Relaxed structures: C2/m Lu2Si2O7(110) on R-3m Sr3P2O8(0001)

3 cells of Lu2Si2O7(110) on 3 of Sr3P2O8(0001), with [1-10] along [1-210]; the film is strained by +2.1% and −4.9% in the plane and +0.3% along its normal. The learned potential PET-MAD placed the film on the substrate, for up to three pairs of terminations. DFT then relaxed up to 6 Å on each side of the interface, with the rest of the substrate held and the rest of the film rigid, and the same atoms of each slab alone.

The interface (24 Lu, 156 O, 18 P, 24 Si and 27 Sr atoms), relaxed in r2SCAN+rVV10:
249
Lattice="5.3633 0 0 -2.6816 13.9342 0 0 0 53.76" pbc="T T F"
Sr 0.001 -0.001 6.889
Sr 2.683 4.644 6.889
Sr 0.001 9.288 6.889
O 2.671 0.104 7.252
O 1.434 2.282 7.261
O 3.938 2.265 7.263
O -0.011 4.748 7.252
O -1.247 6.926 7.261
O 1.256 6.91 7.263
O 2.671 9.393 7.252
O -1.426 11.555 7.263
O 1.434 11.571 7.261
P 2.681 1.547 7.795
P -0.001 6.192 7.795
P 2.681 10.836 7.795
Sr 0.002 3.102 9.202
O 2.68 4.639 9.197
Sr 2.684 7.747 9.202
O -0.002 9.284 9.197
Sr 0.002 12.392 9.202
O 2.68 13.928 9.197
O 2.679 1.536 9.337
O -0.003 6.18 9.337
O 2.679 10.825 9.337
P 5.363 -0.001 10.73
P 2.681 4.644 10.73
P -0.001 9.289 10.73
O 0.002 1.458 11.236
O 1.417 3.918 11.24
O 3.942 3.913 11.241
O 2.683 6.102 11.236
O -1.264 8.563 11.24
O 1.26 8.558 11.241
O 0.002 10.747 11.236
O -1.422 13.203 11.241
O 1.417 13.208 11.24
Sr 2.682 1.548 11.763
Sr 0 6.193 11.763
Sr 2.682 10.838 11.763
Sr 0 3.096 13.316
Sr 2.682 7.741 13.316
Sr 0 12.386 13.316
O 1.258 0.726 13.855
O 4.105 0.726 13.855
O 2.682 3.192 13.855
O 1.424 5.371 13.855
O 3.94 5.371 13.855
O 0 7.837 13.855
O -1.258 10.016 13.855
O 1.258 10.016 13.855
O 2.682 12.482 13.855
P 0 0 14.381
P 2.682 4.645 14.381
P 0 9.289 14.381
O 0 3.096 15.749
O 2.682 7.741 15.749
O 0 12.386 15.749
Sr 2.682 1.548 15.83
Sr 0 6.193 15.83
Sr 2.682 10.838 15.83
O 0 0 15.91
O 2.682 4.645 15.91
O 0 9.289 15.91
P 0 3.096 17.279
P 2.682 7.741 17.279
P 0 12.386 17.279
O 1.258 2.37 17.805
O 4.105 2.37 17.805
O 0 4.549 17.805
O 1.424 7.015 17.805
O 3.939 7.015 17.805
O 2.682 9.194 17.805
O -1.258 11.66 17.805
O 1.258 11.66 17.805
O 0 13.838 17.805
Sr 0 0 18.344
Sr 2.682 4.645 18.344
Sr 0 9.289 18.344
Sr 2.682 1.548 19.897
Sr 0 6.193 19.897
Sr 2.682 10.838 19.897
O 0.031 1.633 20.317
O 0.011 10.951 20.316
O 4.106 3.798 20.446
O 2.626 6.305 20.365
O -1.464 8.481 20.44
O 1.374 8.498 20.442
O 1.295 13.121 20.438
O 1.277 3.829 20.464
O -1.239 13.136 20.464
P 0.016 3.061 20.917
P 2.633 7.745 20.936
P 0.027 12.378 20.92
Sr 0.035 0.177 22.437
O 0.018 2.885 22.434
Sr 2.76 4.817 22.444
O -0.307 5.929 22.36
Sr -0.11 9.472 22.392
O 0.061 12.226 22.436
O 2.765 1.196 22.47
O 2.607 7.66 22.458
O 2.938 10.682 22.468
P -0.093 6.286 23.848
P 2.606 10.91 23.948
P 2.787 1.537 23.973
O -0.13 7.781 24.087
O 2.732 3.041 24.199
O 1.264 5.702 24.288
O 1.258 10.286 24.316
O 2.604 12.416 24.294
O 4.085 0.961 24.61
O 1.555 0.836 24.651
Sr 0.293 3.415 24.733
O 4.158 5.566 24.698
Sr -0.013 12.376 24.808
Sr 2.524 7.841 24.859
O -1.717 10.217 24.892
Lu -0.005 0.377 26.468
O 0.26 2.413 26.842
O -0.841 7.433 26.76
O -1.472 12.285 26.785
O 1.994 4.402 26.94
O 1.487 8.904 26.965
O 0.909 13.302 27.018
Lu 3.714 5.538 27.243
Lu 3.021 10.36 27.241
Si 0.173 8.272 27.697
Si 0.971 3.502 27.815
Si -0.438 13.005 27.866
O 1.263 0.259 28.319
O -0.205 4.53 28.34
O -0.794 9.448 28.329
O 0.74 7.335 28.934
O 1.663 2.833 29.108
O 3.254 6.355 29.146
O -0.092 11.984 29.068
O 4.206 1.766 29.235
O 2.434 11.04 29.155
Si 2.043 7.094 29.947
Si 2.999 2.443 30.026
Si 1.239 11.739 30.027
Lu 0.418 0.77 30.296
Lu -0.451 5.256 30.403
Lu -1.306 9.949 30.42
O 2.49 8.486 30.635
O 1.658 13.13 30.689
O 3.397 3.836 30.762
O 1.383 6.106 31.038
O 2.269 1.462 31.092
O 0.545 10.724 31.071
O 0.587 3.812 31.901
O -0.307 8.456 31.901
O -1.201 13.101 31.901
O 4.696 1.58 32.003
O 3.802 6.225 32.003
O 2.908 10.869 32.003
Lu 3.274 0.078 32.446
Lu 2.38 4.723 32.446
Lu 1.486 9.368 32.446
Si -0.219 2.831 32.9
Si -1.113 7.476 32.9
Si -2.007 12.12 32.9
O 3.96 3.644 33.651
O 3.066 8.289 33.651
O 2.172 12.934 33.651
O 0.758 2.227 34.055
O -0.136 6.872 34.055
O -1.03 11.517 34.055
O 2.917 0.802 34.454
O 2.023 5.447 34.454
O 1.129 10.092 34.454
Si 1.736 1.617 35.208
Si 0.842 6.262 35.208
Si -0.052 10.907 35.208
Lu 3.602 4.368 35.662
Lu 2.708 9.013 35.662
Lu 1.814 13.657 35.662
O 2.182 2.866 36.109
O 1.288 7.511 36.109
O 0.394 12.156 36.109
O 0.927 0.633 36.202
O 0.033 5.278 36.202
O -0.861 9.923 36.202
O 4.62 2.92 37.159
O 3.726 7.565 37.159
O 2.833 12.21 37.159
O 3.365 0.689 37.262
O 2.471 5.334 37.262
O 1.578 9.978 37.262
Lu 1.05 3.832 37.705
Lu 0.156 8.476 37.705
Lu -0.738 13.121 37.705
Si 3.813 1.94 38.158
Si 2.92 6.585 38.158
Si 2.026 11.229 38.158
O 2.63 2.753 38.91
O 1.736 7.398 38.91
O 0.842 12.043 38.91
O 4.791 1.336 39.313
O 3.897 5.981 39.313
O 3.003 10.626 39.313
O 0.693 4.556 39.712
O -0.201 9.201 39.712
O -1.095 13.846 39.712
Si 0.406 0.726 40.467
Si -0.488 5.371 40.467
Si -1.382 10.015 40.467
Lu 2.271 3.477 40.92
Lu 1.377 8.121 40.92
Lu 0.484 12.766 40.92
O 0.851 1.975 41.367
O -0.043 6.62 41.367
O -0.936 11.264 41.367
O 4.066 4.387 41.46
O 3.172 9.032 41.46
O 2.278 13.676 41.46
O 3.225 2.096 42.446
O 2.331 6.741 42.446
O 1.437 11.386 42.446
O 1.274 4.385 42.678
O 0.38 9.03 42.678
O -0.514 13.675 42.678
Lu -0.299 2.959 42.991
Lu -1.192 7.604 42.991
Lu -2.086 12.248 42.991
Si 2.534 1.08 43.498
Si 1.64 5.724 43.498
Si 0.746 10.369 43.498
O 1.219 1.764 44.184
O 0.325 6.408 44.184
O -0.569 11.053 44.184
O 3.64 0.747 44.652
O 2.746 5.391 44.652
O 1.852 10.036 44.652
O 4.589 3.539 45.012
O 3.695 8.184 45.012
O 2.801 12.829 45.012
Si 3.478 4.469 45.827
Si 2.584 9.113 45.827
Si 1.69 13.758 45.827
Lu 0.714 2.494 46.103
Lu -0.18 7.139 46.103
Lu -1.074 11.784 46.103
O 2.41 3.539 46.56
O 1.516 8.184 46.56
O 0.622 12.828 46.56
O -0.105 0.745 46.802
O -0.999 5.389 46.802
O -1.893 10.034 46.802

The strained slab of C2/m Lu2Si2O7(110) alone (24 Lu, 84 O and 24 Si atoms), relaxed in r2SCAN+rVV10:
132
Lattice="5.3633 0 0 -2.6816 13.9342 0 0 0 33.6" pbc="T T F"
O 0.276 2.815 6.744
O -0.618 7.459 6.744
O -1.512 12.104 6.744
O 3.131 0.01 7.002
O 2.237 4.655 7.002
O 1.344 9.298 7.003
Lu 4.828 1.058 7.423
Lu 3.934 5.702 7.423
Lu 3.041 10.347 7.423
Si 1.155 3.733 7.729
Si 0.261 8.377 7.73
Si -0.633 13.022 7.729
O 0.938 0.027 8.527
O 0.044 4.671 8.527
O -0.849 9.316 8.527
O 1.878 2.798 8.894
O 0.983 7.443 8.895
O 0.09 12.088 8.894
O 4.316 1.782 9.329
O 3.421 6.427 9.329
O 2.528 11.072 9.329
Si 3.01 2.474 10.031
Si 2.116 7.118 10.031
Si 1.222 11.763 10.031
Lu 0.468 0.61 10.538
Lu -0.425 5.255 10.538
Lu -1.319 9.899 10.538
O 3.381 3.825 10.836
O 2.487 8.47 10.836
O 1.593 13.115 10.836
O 2.314 1.447 11.074
O 1.42 6.092 11.074
O 0.526 10.737 11.074
O 0.581 3.825 12.018
O -0.313 8.47 12.018
O -1.207 13.114 12.018
O 4.689 1.593 12.121
O 3.795 6.238 12.121
O 2.901 10.883 12.121
Lu 3.268 0.092 12.564
Lu 2.374 4.736 12.564
Lu 1.48 9.381 12.564
Si -0.226 2.845 13.017
Si -1.12 7.489 13.017
Si -2.014 12.134 13.017
O 3.954 3.658 13.769
O 3.06 8.302 13.769
O 2.166 12.947 13.769
O 0.751 2.241 14.173
O -0.143 6.885 14.173
O -1.037 11.53 14.173
O 2.911 0.816 14.572
O 2.017 5.461 14.572
O 1.123 10.105 14.572
Si 1.729 1.631 15.326
Si 0.835 6.275 15.326
Si -0.059 10.92 15.326
Lu 3.595 4.381 15.779
Lu 2.701 9.026 15.779
Lu 1.807 13.671 15.779
O 2.175 2.88 16.226
O 1.281 7.524 16.226
O 0.387 12.169 16.226
O 0.92 0.647 16.319
O 0.026 5.292 16.319
O -0.868 9.936 16.319
O 4.614 2.934 17.277
O 3.72 7.579 17.277
O 2.826 12.223 17.277
O 3.359 0.702 17.379
O 2.465 5.347 17.379
O 1.571 9.992 17.379
Lu 1.044 3.845 17.822
Lu 0.15 8.49 17.822
Lu -0.744 13.135 17.822
Si 3.807 1.954 18.275
Si 2.913 6.598 18.275
Si 2.019 11.243 18.275
O 2.623 2.767 19.027
O 1.73 7.411 19.027
O 0.836 12.056 19.027
O 4.784 1.349 19.431
O 3.89 5.994 19.431
O 2.996 10.639 19.431
O 0.686 4.57 19.83
O -0.207 9.214 19.83
O -1.101 13.859 19.83
Si 0.399 0.74 20.584
Si -0.495 5.384 20.584
Si -1.389 10.029 20.584
Lu 2.265 3.49 21.038
Lu 1.371 8.135 21.038
Lu 0.477 12.78 21.038
O 0.845 1.989 21.485
O -0.049 6.633 21.485
O -0.943 11.278 21.485
O 4.059 4.4 21.577
O 3.165 9.045 21.577
O 2.272 13.69 21.577
O 3.219 2.11 22.563
O 2.325 6.755 22.563
O 1.431 11.399 22.563
O 1.268 4.399 22.795
O 0.374 9.043 22.795
O -0.52 13.688 22.795
Lu -0.305 2.973 23.108
Lu -1.199 7.617 23.108
Lu -2.093 12.262 23.108
Si 2.527 1.093 23.615
Si 1.633 5.738 23.615
Si 0.74 10.383 23.615
O 1.212 1.777 24.302
O 0.319 6.422 24.302
O -0.575 11.067 24.302
O 3.633 0.76 24.769
O 2.739 5.405 24.769
O 1.846 10.05 24.769
O 4.582 3.553 25.13
O 3.688 8.197 25.13
O 2.794 12.842 25.13
Si 3.471 4.482 25.944
Si 2.578 9.127 25.944
Si 1.684 13.771 25.944
Lu 0.707 2.508 26.22
Lu -0.187 7.153 26.22
Lu -1.08 11.797 26.22
O 2.403 3.552 26.677
O 1.51 8.197 26.677
O 0.616 12.842 26.677
O -0.112 0.758 26.919
O -1.006 5.403 26.919
O -1.9 10.048 26.919
